Relaxed structures: P42/mnm Ti2N(210) on P41212 MgAs4(100)

5 cells of Ti2N(210) on 2 of MgAs4(100), with [1-20] along [010]; the film is strained by +4.8% and −2.1% in the plane and −0.7% along its normal. The learned potential PET-MAD placed the film on the substrate, for up to three pairs of terminations. DFT then relaxed up to 6 Å on each side of the interface, with the rest of the substrate held and the rest of the film rigid, and the same atoms of each slab alone.

The interface (144 As, 36 Mg, 60 N and 120 Ti atoms), relaxed in r2SCAN+rVV10:
360
Lattice="10.801 0 0 0 15.8457 0 0 0 50.4" pbc="T T F"
As 3.163 13.802 6.871
As 8.564 13.802 6.871
Mg 1.707 11.593 7.075
Mg 7.108 11.593 7.075
As 2.862 9.39 7.592
As 8.262 9.39 7.592
As 0.354 0.22 8.115
As 5.755 0.22 8.115
As 4.816 12.487 8.075
As 10.216 12.487 8.075
As 2.418 14.98 8.877
As 7.819 14.98 8.877
Mg 1.173 8.073 9.136
Mg 6.573 8.073 9.136
As 5.264 2.165 9.243
As 10.665 2.165 9.243
As 3.48 10.894 9.417
As 8.881 10.894 9.417
As 4.889 5.956 9.556
As 10.289 5.956 9.556
As 0.485 13.808 9.856
As 5.886 13.808 9.856
As 1.848 3.292 10.099
As 7.248 3.292 10.099
As 0.074 10.016 10.493
As 5.475 10.016 10.493
Mg 4.325 0.043 10.847
Mg 9.725 0.043 10.847
As 3.167 7.163 10.765
As 8.568 7.163 10.765
As 0.377 4.742 11.46
As 5.778 4.742 11.46
Mg 1.678 11.896 11.484
Mg 7.079 11.896 11.484
As 2.805 1.98 11.901
As 8.206 1.98 11.901
As 4.465 8.673 12.21
As 9.866 8.673 12.21
As 3.265 13.885 12.354
As 8.665 13.885 12.354
As 2.162 5.942 12.597
As 7.563 5.942 12.597
As 0.946 0.746 12.834
As 6.346 0.746 12.834
As 2.577 9.904 13.012
As 7.977 9.904 13.012
As 5.04 12.63 13.419
As 10.44 12.63 13.419
Mg 3.766 3.961 13.54
Mg 9.167 3.961 13.54
Mg 1.066 7.923 14.107
Mg 6.467 7.923 14.107
As 2.34 15.1 14.228
As 7.74 15.1 14.228
As 5.277 1.98 14.636
As 10.677 1.98 14.636
As 3.646 11.138 14.813
As 9.047 11.138 14.813
As 4.862 5.942 15.05
As 10.263 5.942 15.05
As 0.538 13.865 15.297
As 5.939 13.865 15.297
As 1.754 3.215 15.534
As 7.155 3.215 15.534
As 0.124 9.903 15.712
As 5.524 9.903 15.712
As 3.061 7.177 16.12
As 8.461 7.177 16.12
Mg 4.334 0 16.24
Mg 9.735 0 16.24
Mg 1.634 11.884 16.808
Mg 7.035 11.884 16.808
As 0.361 4.708 16.928
As 5.761 4.708 16.928
As 2.824 1.981 17.336
As 8.224 1.981 17.336
As 4.455 8.669 17.513
As 9.855 8.669 17.513
As 3.238 13.865 17.75
As 8.639 13.865 17.75
As 2.162 5.942 17.998
As 7.563 5.942 17.998
As 0.946 0.746 18.235
As 6.346 0.746 18.235
As 2.577 9.904 18.412
As 7.977 9.904 18.412
As 5.04 12.63 18.82
As 10.44 12.63 18.82
Mg 3.766 3.961 18.94
Mg 9.167 3.961 18.94
Mg 1.066 7.923 19.508
Mg 6.467 7.923 19.508
As 2.34 15.1 19.628
As 7.74 15.1 19.628
As 5.277 1.98 20.036
As 10.677 1.98 20.036
As 3.646 11.138 20.214
As 9.047 11.138 20.214
As 4.862 5.942 20.451
As 10.263 5.942 20.451
As 0.538 13.865 20.698
As 5.939 13.865 20.698
As 1.754 3.215 20.935
As 7.155 3.215 20.935
As 0.124 9.903 21.112
As 5.524 9.903 21.112
As 3.061 7.177 21.52
As 8.461 7.177 21.52
Mg 4.334 0 21.64
Mg 9.735 0 21.64
Mg 1.634 11.884 22.208
Mg 7.035 11.884 22.208
As 0.361 4.708 22.329
As 5.761 4.708 22.329
As 2.824 1.981 22.736
As 8.224 1.981 22.736
As 4.455 8.669 22.914
As 9.855 8.669 22.914
As 3.238 13.865 23.151
As 8.639 13.865 23.151
As 2.162 5.942 23.398
As 7.563 5.942 23.398
As 0.946 0.746 23.635
As 6.346 0.746 23.635
As 2.577 9.904 23.813
As 7.977 9.904 23.813
As 5.04 12.63 24.22
As 10.44 12.63 24.22
Mg 3.766 3.961 24.341
Mg 9.167 3.961 24.341
Mg 1.066 7.923 24.908
Mg 6.467 7.923 24.908
As 2.34 15.1 25.029
As 7.74 15.1 25.029
As 5.277 1.98 25.436
As 10.677 1.98 25.436
As 3.646 11.138 25.614
As 9.047 11.138 25.614
As 10.027 6.048 25.769
As 4.727 6.036 25.852
As 0.523 13.883 26.126
As 5.958 13.861 26.124
As 1.774 3.246 26.24
As 7.054 3.235 26.447
As 5.539 9.89 26.499
As 0.133 9.818 26.55
As 8.337 7.357 26.949
As 3.05 7.523 26.951
Mg 4.322 0.005 27.113
Mg 9.648 0.009 27.106
Mg 1.703 11.81 27.434
Mg 7.205 11.81 27.427
As 0.524 4.989 27.528
As 5.553 4.777 27.723
As 2.627 1.976 28.144
As 7.753 1.672 28.241
As 9.912 8.607 28.438
As 4.386 8.953 28.396
As 3.577 13.358 28.578
As 7.618 5.815 28.686
As 1.866 6.503 28.807
As 0.396 1.341 29.073
As 9.284 10.867 29.152
As 9.512 13.979 29.213
As 6.004 0.374 29.388
As 5.592 12.251 29.43
As 10.593 3.736 29.503
Mg 2.686 4.24 29.678
As 1.783 15.194 30.029
Mg 8.047 3.486 30.096
As 1.865 12.446 30.214
As 1.858 9.148 30.309
As 7.385 13.861 30.319
Mg 8.832 0.323 30.412
Mg 3.911 1.26 30.531
As 7.35 7.324 30.556
As 7.439 10.534 30.587
As 4.982 4.251 30.813
Ti 0.269 10.795 31.55
As 4.275 10.655 31.59
Ti 0.24 13.974 31.624
N 2.29 4.635 31.699
Ti 0.298 7.736 31.669
As 4.339 14.114 31.689
Ti 0.473 1.325 31.923
N 2.397 1.516 31.939
Ti 0.426 4.482 31.974
Ti 6.196 12.36 32.076
Ti 6.332 15.61 32.146
Ti 6.209 9.162 32.18
Ti 6.273 2.844 32.326
Ti 6.138 5.978 32.272
N 9.991 6.017 32.309
N 9.918 9.2 32.291
N 9.882 12.372 32.291
N 9.928 15.6 32.285
N 10.04 2.883 32.433
Ti 3.059 3.086 32.653
Ti 2.789 6.106 32.828
Ti 8.668 7.592 32.842
Ti 2.632 9.235 32.802
Ti 2.716 12.38 32.759
Ti 8.65 13.992 32.816
Ti 2.617 15.498 32.752
Ti 8.681 10.78 32.877
Ti 8.736 1.364 32.985
Ti 8.726 4.444 32.958
N 1.4 7.636 33.284
N 1.375 10.793 33.26
N 1.359 13.933 33.299
N 6.767 1.257 33.533
N 6.768 4.453 33.527
N 6.718 7.622 33.5
N 6.741 10.793 33.532
N 6.762 13.964 33.488
Ti 0.01 9.238 34.206
Ti 4.835 10.784 34.218
Ti 0.008 12.384 34.18
Ti 4.851 14.013 34.238
Ti 10.747 15.473 34.247
Ti 4.867 1.323 34.277
Ti 4.874 4.486 34.318
Ti 10.761 6.144 34.284
Ti 4.852 7.605 34.284
Ti 10.642 2.9 34.423
N 3.535 12.396 34.64
N 3.504 15.586 34.61
N 3.531 2.888 34.652
N 3.518 6.056 34.711
N 3.526 9.227 34.663
Ti 7.193 9.209 34.846
Ti 7.183 12.392 34.83
Ti 7.234 2.875 34.875
Ti 7.209 6.051 34.856
Ti 7.198 15.545 34.856
Ti 2.192 1.33 35.072
Ti 2.203 4.451 35.116
Ti 2.236 10.818 35.141
Ti 2.238 13.979 35.14
Ti 2.239 7.652 35.165
N 0.285 1.268 35.684
N 0.284 4.509 35.695
N 0.284 7.671 35.73
N 0.28 10.812 35.705
N 0.279 13.953 35.725
Ti 9.177 1.284 36.339
Ti 9.175 4.483 36.345
Ti 9.17 7.646 36.312
Ti 9.168 10.811 36.292
Ti 9.168 13.963 36.304
Ti 4.139 2.881 36.596
Ti 4.149 6.052 36.613
Ti 4.172 9.234 36.595
Ti 4.174 12.395 36.581
Ti 4.151 15.567 36.577
N 7.864 2.885 36.801
N 7.856 6.065 36.788
N 7.863 9.23 36.779
N 7.859 12.39 36.773
N 7.856 15.553 36.788
Ti 0.73 2.883 37.05
Ti 0.73 6.052 37.05
Ti 0.73 9.222 37.05
Ti 0.73 12.391 37.05
Ti 0.73 15.56 37.05
Ti 6.525 1.306 37.246
Ti 6.525 4.475 37.246
Ti 6.525 7.644 37.246
Ti 6.525 10.814 37.246
Ti 6.525 13.983 37.246
N 4.605 1.302 37.901
N 4.605 4.471 37.901
N 4.605 7.641 37.901
N 4.605 10.81 37.901
N 4.605 13.979 37.901
Ti 2.683 1.296 38.556
Ti 2.683 4.465 38.556
Ti 2.683 7.634 38.556
Ti 2.683 10.803 38.556
Ti 2.683 13.972 38.556
Ti 8.476 2.886 38.751
Ti 8.476 6.055 38.751
Ti 8.476 9.224 38.751
Ti 8.476 12.393 38.751
Ti 8.476 15.562 38.751
N 1.365 2.882 38.99
N 1.365 6.051 38.99
N 1.365 9.22 38.99
N 1.365 12.389 38.99
N 1.365 15.558 38.99
Ti 5.097 2.885 39.205
Ti 5.097 6.054 39.205
Ti 5.097 9.223 39.205
Ti 5.097 12.392 39.205
Ti 5.097 15.561 39.205
Ti 0.024 1.299 39.376
Ti 0.024 4.468 39.376
Ti 0.024 7.637 39.376
Ti 0.024 10.806 39.376
Ti 0.024 13.975 39.376
N 8.908 1.299 40.047
N 8.908 4.468 40.047
N 8.908 7.638 40.047
N 8.908 10.807 40.047
N 8.908 13.976 40.047
Ti 7.009 1.299 40.862
Ti 7.009 4.468 40.862
Ti 7.009 7.637 40.862
Ti 7.009 10.806 40.862
Ti 7.009 13.975 40.862
Ti 1.856 2.881 40.976
Ti 1.856 6.05 40.976
Ti 1.856 9.219 40.976
Ti 1.856 12.388 40.976
Ti 1.856 15.557 40.976
N 5.642 2.883 41.159
N 5.642 6.053 41.159
N 5.642 9.222 41.159
N 5.642 12.391 41.159
N 5.642 15.56 41.159
Ti 9.436 2.882 41.345
Ti 9.436 6.051 41.345
Ti 9.436 9.22 41.345
Ti 9.436 12.389 41.345
Ti 9.436 15.558 41.345
Ti 4.255 1.297 41.469
Ti 4.255 4.466 41.469
Ti 4.255 7.635 41.469
Ti 4.255 10.804 41.469
Ti 4.255 13.974 41.469
N 2.378 1.297 42.342
N 2.378 4.466 42.342
N 2.378 7.636 42.342
N 2.378 10.805 42.342
N 2.378 13.974 42.342
Ti 0.39 1.294 42.956
Ti 0.39 4.463 42.956
Ti 0.39 7.633 42.956
Ti 0.39 10.802 42.956
Ti 0.39 13.971 42.956
Ti 5.892 2.881 43.157
Ti 5.892 6.05 43.157
Ti 5.892 9.219 43.157
Ti 5.892 12.388 43.157
Ti 5.892 15.557 43.157
N 9.758 2.879 43.432
N 9.758 6.048 43.432
N 9.758 9.217 43.432
N 9.758 12.386 43.432
N 9.758 15.555 43.432
Ti 8.476 1.295 43.513
Ti 2.939 2.881 43.49
Ti 8.476 4.464 43.513
Ti 2.939 6.05 43.49
Ti 8.476 7.633 43.513
Ti 2.939 9.219 43.49
Ti 8.476 10.802 43.513
Ti 2.939 12.388 43.49
Ti 8.476 13.972 43.513
Ti 2.939 15.557 43.49

The strained slab of P42/mnm Ti2N(210) alone (60 N and 120 Ti atoms), relaxed in r2SCAN+rVV10:
180
Lattice="10.801 0 0 0 15.8457 0 0 0 25.6" pbc="T T F"
N 2.697 1.142 7.074
N 2.698 4.312 7.077
N 2.698 7.48 7.078
N 2.697 10.649 7.073
N 2.696 13.819 7.072
Ti 0.842 1.142 7.404
Ti 0.842 4.312 7.407
Ti 0.842 7.48 7.407
Ti 0.842 10.65 7.404
Ti 0.841 13.819 7.402
N 10.378 2.726 7.519
N 10.376 5.896 7.518
N 10.378 9.066 7.519
N 10.378 12.234 7.516
N 10.378 15.404 7.516
Ti 6.502 2.727 7.558
Ti 6.5 5.897 7.557
Ti 6.503 9.066 7.558
Ti 6.501 12.236 7.558
Ti 6.502 15.403 7.558
Ti 3.525 2.724 7.746
Ti 3.528 5.895 7.748
Ti 3.525 9.068 7.746
Ti 3.522 12.232 7.747
Ti 3.522 15.405 7.747
Ti 8.993 1.142 8.015
Ti 8.995 4.312 8.016
Ti 8.995 7.48 8.016
Ti 8.993 10.65 8.015
Ti 8.994 13.819 8.016
N 7.06 1.143 8.701
N 7.06 4.312 8.699
N 7.06 7.481 8.699
N 7.06 10.651 8.701
N 7.059 13.82 8.701
Ti 5.176 1.142 9.544
Ti 5.177 4.311 9.545
Ti 5.177 7.481 9.545
Ti 5.176 10.651 9.544
Ti 5.174 13.819 9.546
Ti 10.763 2.725 9.634
Ti 10.763 5.895 9.634
Ti 10.763 9.065 9.634
Ti 10.765 12.233 9.632
Ti 10.765 15.403 9.632
N 3.769 2.727 9.783
N 3.768 5.896 9.783
N 3.769 9.065 9.783
N 3.768 12.234 9.784
N 3.768 15.403 9.784
Ti 7.545 2.728 10.055
Ti 7.545 5.897 10.053
Ti 7.545 9.066 10.055
Ti 7.545 12.236 10.054
Ti 7.545 15.404 10.054
Ti 2.413 1.141 10.182
Ti 2.414 4.309 10.181
Ti 2.414 7.481 10.18
Ti 2.413 10.649 10.182
Ti 2.414 13.818 10.184
N 0.51 1.141 10.94
N 0.51 4.31 10.94
N 0.51 7.479 10.94
N 0.51 10.648 10.94
N 0.511 13.817 10.938
Ti 9.404 1.142 11.632
Ti 9.405 4.311 11.632
Ti 9.405 7.48 11.632
Ti 9.404 10.65 11.632
Ti 9.406 13.819 11.632
Ti 4.32 2.728 11.786
Ti 4.32 5.896 11.786
Ti 4.321 9.065 11.785
Ti 4.32 12.235 11.786
Ti 4.32 15.403 11.786
N 8.057 2.729 12.026
N 8.057 5.898 12.025
N 8.057 9.067 12.026
N 8.057 12.236 12.025
N 8.057 15.405 12.025
Ti 0.942 2.724 12.264
Ti 0.942 5.893 12.264
Ti 0.942 9.062 12.264
Ti 0.942 12.232 12.264
Ti 0.942 15.401 12.264
Ti 6.737 1.147 12.46
Ti 6.737 4.316 12.46
Ti 6.737 7.485 12.46
Ti 6.737 10.654 12.46
Ti 6.737 13.824 12.46
N 4.817 1.143 13.114
N 4.817 4.312 13.114
N 4.817 7.481 13.114
N 4.817 10.65 13.114
N 4.817 13.82 13.114
Ti 2.895 1.136 13.769
Ti 2.895 4.306 13.769
Ti 2.895 7.475 13.769
Ti 2.895 10.644 13.769
Ti 2.895 13.813 13.769
Ti 8.688 2.726 13.965
Ti 8.688 5.895 13.965
Ti 8.688 9.065 13.965
Ti 8.688 12.234 13.965
Ti 8.688 15.403 13.965
N 1.577 2.723 14.204
N 1.577 5.892 14.204
N 1.577 9.061 14.204
N 1.577 12.23 14.204
N 1.577 15.399 14.204
Ti 5.309 2.726 14.419
Ti 5.309 5.895 14.419
Ti 5.309 9.064 14.419
Ti 5.309 12.233 14.419
Ti 5.309 15.402 14.419
Ti 0.236 1.139 14.589
Ti 0.236 4.309 14.589
Ti 0.236 7.478 14.589
Ti 0.236 10.647 14.589
Ti 0.236 13.816 14.589
N 9.119 1.14 15.261
N 9.119 4.309 15.261
N 9.119 7.478 15.261
N 9.119 10.647 15.261
N 9.119 13.817 15.261
Ti 7.221 1.14 16.075
Ti 7.221 4.309 16.075
Ti 7.221 7.478 16.075
Ti 7.221 10.647 16.075
Ti 7.221 13.816 16.075
Ti 2.068 2.722 16.189
Ti 2.068 5.891 16.189
Ti 2.068 9.06 16.189
Ti 2.068 12.229 16.189
Ti 2.068 15.398 16.189
N 5.854 2.724 16.372
N 5.854 5.893 16.372
N 5.854 9.062 16.372
N 5.854 12.232 16.372
N 5.854 15.401 16.372
Ti 9.647 2.723 16.558
Ti 9.647 5.892 16.558
Ti 9.647 9.061 16.558
Ti 9.647 12.23 16.558
Ti 9.647 15.399 16.558
Ti 4.467 1.138 16.683
Ti 4.467 4.307 16.683
Ti 4.467 7.476 16.683
Ti 4.467 10.645 16.683
Ti 4.467 13.814 16.683
N 2.589 1.138 17.555
N 2.589 4.307 17.555
N 2.589 7.476 17.555
N 2.589 10.646 17.555
N 2.589 13.815 17.555
Ti 0.602 1.135 18.17
Ti 0.602 4.304 18.17
Ti 0.602 7.473 18.17
Ti 0.602 10.642 18.17
Ti 0.602 13.812 18.17
Ti 6.103 2.722 18.37
Ti 6.103 5.891 18.37
Ti 6.103 9.06 18.37
Ti 6.103 12.229 18.37
Ti 6.103 15.398 18.37
N 9.969 2.72 18.645
N 9.969 5.889 18.645
N 9.969 9.058 18.645
N 9.969 12.227 18.645
N 9.969 15.396 18.645
Ti 8.687 1.136 18.726
Ti 3.15 2.722 18.704
Ti 8.687 4.305 18.726
Ti 3.15 5.891 18.704
Ti 8.687 7.474 18.726
Ti 3.15 9.06 18.704
Ti 8.687 10.643 18.726
Ti 3.15 12.229 18.704
Ti 8.687 13.812 18.726
Ti 3.15 15.398 18.704
